Relaxed surfaces of InLi4Ag4 (P-3m1)

Miller indices refer to the conventional cell with roughly a = 4.6 Å, c = 8.4 Å. A slab's termination, or an adsorbate's site, needn't be the most stable one. Unless it was free, the lattice is the bulk crystal's, which may come from another functional.

A (01-13) slab (20 Ag, 5 In and 20 Li atoms), relaxed in r2SCAN with the first 9 atoms held:
45
Lattice="4.5058 0 0 -2.2529 14.3821 0 0 0 23.5602" pbc="T T F"
Ag 0 11.199 11.734
Li 0 1.559 11.806
In 2.253 3.176 11.78
Li 0 4.793 11.754
Ag 2.253 6.362 11.795
Li 0 7.99 11.752
Ag 2.253 9.535 11.827
Li 2.253 12.744 11.808
Ag 0 14.373 11.766
Li 2.244 6.343 6.913
Li 2.245 9.482 6.894
Li 2.245 12.778 6.882
Li -0.011 1.712 7.031
Ag -0.012 4.84 7.405
In -0.008 11.11 7.383
Ag 2.241 3.146 7.477
Ag -0.008 8.018 7.499
Ag -0.012 14.327 7.502
Ag 2.243 8.034 9.378
Ag 2.241 11.134 9.361
In 2.241 14.318 9.394
Li 2.243 4.893 9.46
Li 2.243 1.573 9.565
Ag -0.01 3.122 9.588
Li -0.012 12.707 9.647
Ag -0.009 6.365 9.705
Li -0.011 9.552 9.701
Li 2.264 8.027 13.914
Li 2.264 11.182 13.859
Ag -2.244 14.37 13.856
Ag 0.01 3.231 13.972
Li 2.263 4.779 13.995
Li 2.262 1.459 14.1
In 0.012 6.416 14.166
Ag 0.012 9.6 14.199
Ag 0.01 12.701 14.182
Ag 2.264 3.206 16.083
Ag 2.264 6.408 16.058
Ag 2.261 12.716 16.061
Ag 0.012 1.512 16.155
In 2.261 9.625 16.177
Li 0.011 4.64 16.529
Li 2.262 0.009 16.647
Li 0.008 7.957 16.678
Li 0.008 11.253 16.667

A (10-11) slab (12 Ag, 3 In and 12 Li atoms), relaxed in r2SCAN with the first 9 atoms held:
27
Lattice="4.5058 0 0 2.2529 9.2214 0 0 0 24.6148" pbc="T T F"
Li 2.253 7.89 10.736
Li 4.506 5.599 11.101
Li 2.253 3.364 11.493
Ag 4.506 1.111 11.876
Ag 4.506 8.135 12.286
In 2.253 5.919 12.686
Ag 4.506 3.703 13.086
Ag 2.253 1.505 13.496
Li 2.253 8.474 13.879
Li 2.254 0.417 7.16
Li 2.254 7.276 7.421
Li 4.506 4.728 7.878
Ag 2.252 2.754 8.49
Ag 4.506 0.636 8.759
In 4.508 7.484 9.014
Ag 2.261 5.388 9.518
Ag 4.505 3.18 10.033
Li 2.254 0.815 10.36
Li 4.501 6.174 14.321
Li 2.257 3.958 14.68
Li 4.506 1.787 14.991
Ag 4.504 8.652 15.357
Ag 2.239 6.475 15.874
In 4.514 4.218 16.423
Ag 2.253 2.024 16.529
Ag 2.251 9.178 16.873
Li 4.5 7.097 17.487

A (11-20) slab (20 Ag, 5 In and 20 Li atoms), relaxed in r2SCAN:
45
Lattice="7.8042 0 0 0 8.3551 0 0 0 23.4115" pbc="T T F"
Li 2.612 0.911 6.865
Li 5.192 7.444 6.865
Li 7.748 2.789 7.128
Li 0.056 5.566 7.128
In 0 0 7.27
Ag 2.645 3.611 7.317
Ag 5.159 4.744 7.317
Ag 5.18 1.905 7.426
Ag 2.624 6.45 7.426
In 3.902 0 9.29
Ag 1.311 1.806 9.331
Ag 6.493 6.549 9.331
Li 6.502 0.976 9.525
Ag 6.528 3.664 9.464
Ag 1.276 4.691 9.464
Li 1.302 7.379 9.525
Li 3.886 2.819 9.558
Li 3.918 5.536 9.558
In 0 0 11.706
Li 2.655 0.916 11.706
Ag 5.266 1.882 11.706
Li 0.059 2.812 11.706
Ag 2.586 3.654 11.706
Ag 5.218 4.702 11.706
Li 7.745 5.543 11.706
Ag 2.539 6.473 11.706
Li 5.149 7.439 11.706
Li 6.502 0.976 13.886
Li 3.886 2.819 13.854
Ag 6.528 3.664 13.948
Ag 1.276 4.691 13.948
Li 3.918 5.536 13.854
Li 1.302 7.379 13.886
In 3.902 0 14.122
Ag 1.311 1.806 14.08
Ag 6.493 6.549 14.08
Ag 5.18 1.905 15.986
Ag 2.624 6.45 15.986
In 0 0 16.142
Ag 2.645 3.611 16.095
Ag 5.159 4.744 16.095
Li 7.748 2.789 16.284
Li 0.056 5.566 16.284
Li 2.612 0.911 16.547
Li 5.192 7.444 16.547

A (10-10) slab (24 Ag, 6 In and 24 Li atoms), relaxed in r2SCAN with the first 24 atoms held:
54
Lattice="4.5058 0 0 0 16.7102 0 0 0 26.1063" pbc="T T F"
In 2.253 0 11.102
Li 2.253 2.82 11.102
Li 2.253 5.535 11.102
In 2.253 8.355 11.102
Li 2.253 11.175 11.102
Li 2.253 13.89 11.102
Li 0 0.961 12.403
Ag 0 3.656 12.403
Ag 0 6.516 12.403
Li 0 9.316 12.403
Ag 0 12.011 12.403
Ag 0 14.871 12.403
Ag 2.253 1.839 13.703
Ag 2.253 4.699 13.703
Li 2.253 7.395 13.703
Ag 2.253 10.194 13.703
Ag 2.253 13.054 13.703
Li 2.253 15.75 13.703
In 0 0 15.004
Li 0 2.82 15.004
Li 0 5.535 15.004
In 0 8.355 15.004
Li 0 11.175 15.004
Li 0 13.89 15.004
Li 0 4.761 7.236
Li 0 11.117 7.225
In 0 7.787 7.282
Li 2.253 0.863 8.334
Li 2.253 9.192 8.317
Ag 2.253 6.386 8.447
Ag 2.253 3.564 8.63
Ag 2.253 11.837 8.601
Ag 2.253 14.626 8.708
Ag 0 13.024 9.724
Li 0 15.792 9.659
Ag 0 1.917 9.786
Ag 0 4.746 9.818
Ag 0 10.128 9.758
Li 0 7.357 9.936
Li 2.253 0.999 16.17
Ag 2.253 3.609 16.288
Ag 2.253 6.438 16.32
Ag 2.253 14.937 16.349
Li 2.253 9.274 16.447
Ag 2.253 12.041 16.383
Ag 0 10.439 17.398
Ag 0 4.791 17.476
Ag 0 13.228 17.505
Ag 0 1.969 17.659
Li 0 7.492 17.772
Li 0 15.873 17.789
In 2.253 0.568 18.824
Li 2.253 3.594 18.87
Li 2.253 13.949 18.881

A (10-12) slab (32 Ag, 8 In and 32 Li atoms), relaxed in r2SCAN with the first 26 atoms held:
72
Lattice="9.0115 0 0 0 11.433 0 0 0 25.8064" pbc="T T F"
Li 0 4.045 10.978
Li 4.506 4.045 10.978
Li 2.253 6.292 11.297
Li 6.759 6.292 11.297
Li 0 8.583 11.658
Li 4.506 8.583 11.658
Li 2.253 10.83 11.976
Li 6.759 10.83 11.976
Ag 0 1.658 12.308
Ag 4.506 1.658 12.308
Ag 2.253 3.874 12.599
Ag 6.759 3.874 12.599
In 0 6.106 12.903
In 4.506 6.106 12.903
Ag 2.253 8.337 13.208
Ag 6.759 8.337 13.208
Ag 0 10.554 13.498
Ag 4.506 10.554 13.498
Li 2.253 1.381 13.83
Li 6.759 1.381 13.83
Li 0 3.628 14.149
Li 4.506 3.628 14.149
Li 2.253 5.92 14.509
Li 6.759 5.92 14.509
Li 0 8.167 14.828
Li 4.506 8.167 14.828
In 0 0.589 7.139
Ag 2.078 2.45 7.684
Ag 6.933 2.45 7.684
Ag 4.506 4.322 7.981
Ag 0 4.458 7.957
Li 2.234 6.492 7.994
Li 6.778 6.492 7.994
Li 0 9.144 8.159
Li 4.506 8.999 8.344
Li 2.309 11.255 8.646
Li 6.703 11.255 8.646
Li 4.506 1.873 8.973
Li 0 2.144 9.368
Ag 2.26 4.385 9.611
Ag 6.752 4.385 9.611
Ag 0 6.644 9.707
Ag 4.506 6.571 9.73
In 2.218 8.726 9.96
In 6.793 8.726 9.96
Ag 0 11.012 10.32
Ag 4.506 10.975 10.383
Ag 2.291 1.745 10.619
Ag 6.72 1.745 10.619
Ag 2.215 10.466 15.187
Ag 6.797 10.466 15.187
Ag 0 1.237 15.423
Ag 4.506 1.2 15.486
In 2.287 3.485 15.846
In 6.724 3.485 15.846
Ag 0 5.64 16.076
Ag 4.506 5.567 16.099
Ag 2.246 7.827 16.195
Ag 6.765 7.827 16.195
Li 4.506 10.067 16.438
Li 0 10.338 16.834
Li 2.197 0.957 17.16
Li 6.814 0.957 17.16
Li 0 3.213 17.463
Li 4.506 3.068 17.647
Li 2.272 5.719 17.812
Li 6.74 5.719 17.812
Ag 4.506 7.753 17.849
Ag 0 7.89 17.826
Ag 2.428 9.762 18.122
Ag 6.584 9.762 18.122
In 4.506 0.189 18.667

A (01-12) slab (32 Ag, 8 In and 32 Li atoms), relaxed in r2SCAN with the first 26 atoms held:
72
Lattice="9.0115 0 0 0 11.433 0 0 0 25.8064" pbc="T T F"
Li 2.253 1.59 10.992
Li 6.759 1.59 10.992
Ag 0 3.119 11.343
Ag 4.506 3.119 11.343
Li 2.253 4.724 11.624
Li 6.759 4.724 11.624
Ag 0 6.223 12.004
Ag 4.506 6.223 12.004
Ag 2.253 7.873 12.243
Ag 6.759 7.873 12.243
Li 0 9.372 12.622
Li 4.506 9.372 12.622
Ag 2.253 10.977 12.903
Ag 6.759 10.977 12.903
Li 0 1.074 13.254
Li 4.506 1.074 13.254
In 2.253 2.664 13.549
In 6.759 2.664 13.549
Li 0 4.253 13.844
Li 4.506 4.253 13.844
Ag 2.253 5.783 14.195
Ag 6.759 5.783 14.195
Li 0 7.388 14.476
Li 4.506 7.388 14.476
Ag 2.253 8.887 14.855
Ag 6.759 8.887 14.855
Li 4.724 6.997 7.316
Li 8.794 6.997 7.316
Ag 2.253 5.7 7.631
Li 0.133 10.408 7.784
Li 4.373 10.408 7.784
In 2.253 8.502 7.873
In 6.759 8.913 8.011
Li 4.569 2.207 8.525
Li 8.948 2.207 8.525
Ag 6.759 0.299 8.679
Ag 2.253 0.505 8.699
Ag 2.253 3.402 9.182
Ag 6.759 3.582 9.259
Ag 0.06 5.157 9.406
Ag 4.446 5.157 9.406
Li 6.759 6.622 9.716
Ag 4.531 8.286 9.904
Ag 8.987 8.286 9.904
Li 2.253 6.701 9.979
Li 2.253 9.787 10.384
Li 6.759 9.807 10.579
In 4.518 11.428 10.553
In 9 11.428 10.553
Ag 4.527 10.563 14.936
Ag 8.991 10.563 14.936
Li 2.253 0.438 15.402
Li 6.759 0.535 15.52
Ag 0.071 2.241 15.702
Ag 4.435 2.241 15.702
Li 6.759 3.688 15.995
Li 2.253 3.88 16.168
In 4.586 5.462 16.501
In 8.931 5.462 16.501
Ag 0.023 8.563 16.825
Ag 4.483 8.563 16.825
Li 2.253 6.943 17.003
Li 6.759 7.102 16.97
Ag 4.557 0.092 17.513
Ag 8.961 0.092 17.513
Ag 2.253 1.624 17.653
Li 2.253 10.006 17.734
Li 6.759 9.985 17.724
Ag 6.759 1.778 17.88
Ag 6.759 4.64 18.242
Li 0.095 3.117 18.386
Li 4.41 3.117 18.386

A (11-21) slab (20 Ag, 5 In and 20 Li atoms), relaxed in r2SCAN:
45
Lattice="7.8042 0 0 3.9021 8.6535 0 0 0 25.0046" pbc="T T F"
Li 3.865 4.333 7.322
Ag 8.821 4.022 7.56
Li 9.177 6.716 7.707
Ag 6.498 5.578 7.94
Li 6.577 8.553 7.893
In 4.163 7.217 8.139
Li 7.727 1.548 8.616
Ag 5.076 0.68 8.876
Ag 2.657 2.361 9.087
Ag 5.28 3.382 9.374
Ag 2.684 5.133 9.747
Li 7.795 4.207 9.877
In 7.789 7.081 10.184
Li 5.298 5.862 10.28
Li 10.496 7.804 10.459
Ag 1.348 0.029 10.596
Li 3.846 1.095 11.161
Ag 6.555 1.775 11.266
Ag 1.356 2.751 11.529
Li 3.852 3.639 11.851
Ag 6.438 4.453 12.233
Li 9.055 5.414 12.227
In 3.902 6.307 12.502
Li 6.553 7.201 12.778
Ag 9.17 8.162 12.771
Li 7.855 0.322 13.154
Ag 2.546 1.21 13.476
Ag 5.151 2.186 13.739
Li 7.86 2.866 13.844
Ag 2.554 3.932 14.409
Li 5.112 4.811 14.546
Li 10.311 6.753 14.724
In 7.819 5.534 14.821
Li 7.813 8.407 15.127
Ag 5.12 7.482 15.257
Ag 6.427 0.579 15.631
Ag 1.245 1.601 15.917
Ag 6.63 3.281 16.129
Li 3.979 2.413 16.388
In 3.642 5.398 16.866
Li 9.031 4.062 17.112
Ag 9.11 7.037 17.065
Li 6.431 5.898 17.298
Ag 6.788 8.593 17.444
Li 3.939 8.282 17.682

A (20-23) slab (28 Ag, 7 In and 28 Li atoms), relaxed in r2SCAN:
63
Lattice="4.5058 0 0 2.2529 20.4026 0 0 0 24.0531" pbc="T T F"
Li 2.253 6.82 7.025
Li 2.261 11.694 7.013
Li 4.505 4.044 7.079
Li 4.504 9.14 7.122
In 4.501 18.363 7.157
Ag 4.511 14.03 7.319
Ag 2.252 1.959 7.394
Ag 2.247 16.128 7.368
Ag 2.253 20.389 7.359
In 4.507 6.579 8.595
Ag 2.25 9.272 8.622
Ag 4.514 11.48 8.587
Ag 2.254 4.468 8.759
Li 2.258 13.811 8.82
Li 4.498 16.098 8.884
Ag 4.504 2.255 9.026
Li 2.247 18.319 8.974
Li 2.255 0.016 9.084
Li 2.253 6.854 10.229
Li 4.503 9.055 10.155
Ag 2.263 11.542 10.287
Li 4.506 4.492 10.416
Ag 4.512 13.728 10.409
In 2.243 16.071 10.535
Li 2.252 2.234 10.58
Ag 4.498 18.213 10.63
Ag 0.004 0.005 10.658
Ag 2.249 9.107 11.725
Ag 4.509 6.819 11.826
Li 4.514 11.32 11.75
Li 2.261 13.682 11.928
In 2.253 4.604 12.027
Li 4.497 15.929 12.125
Ag 4.502 2.389 12.227
Ag 2.257 0.102 12.328
Li 2.244 18.291 12.303
Ag 4.502 9.203 13.396
Ag 2.261 11.398 13.423
Li 2.254 6.974 13.473
In 4.516 13.54 13.518
Li 4.505 4.716 13.637
Ag 2.246 15.883 13.644
Li 2.253 2.354 13.824
Ag 4.495 18.069 13.766
Li 4.509 0.153 13.898
Ag 4.508 6.953 15.027
Li 2.251 9.192 14.969
Li 4.512 11.291 15.079
Li 2.26 13.513 15.169
Li 4.5 15.8 15.233
Ag 2.251 4.741 15.294
Ag 4.508 20.339 15.431
In 4.505 2.629 15.458
Ag 2.245 18.131 15.466
Ag 2.254 7.249 16.659
Ag 4.506 9.222 16.694
Ag 4.512 13.483 16.685
Ag 2.247 15.581 16.734
Li 4.507 0.068 16.931
In 2.257 11.248 16.896
Li 2.253 2.388 17.028
Li 4.506 5.164 16.974
Li 4.498 17.917 17.04
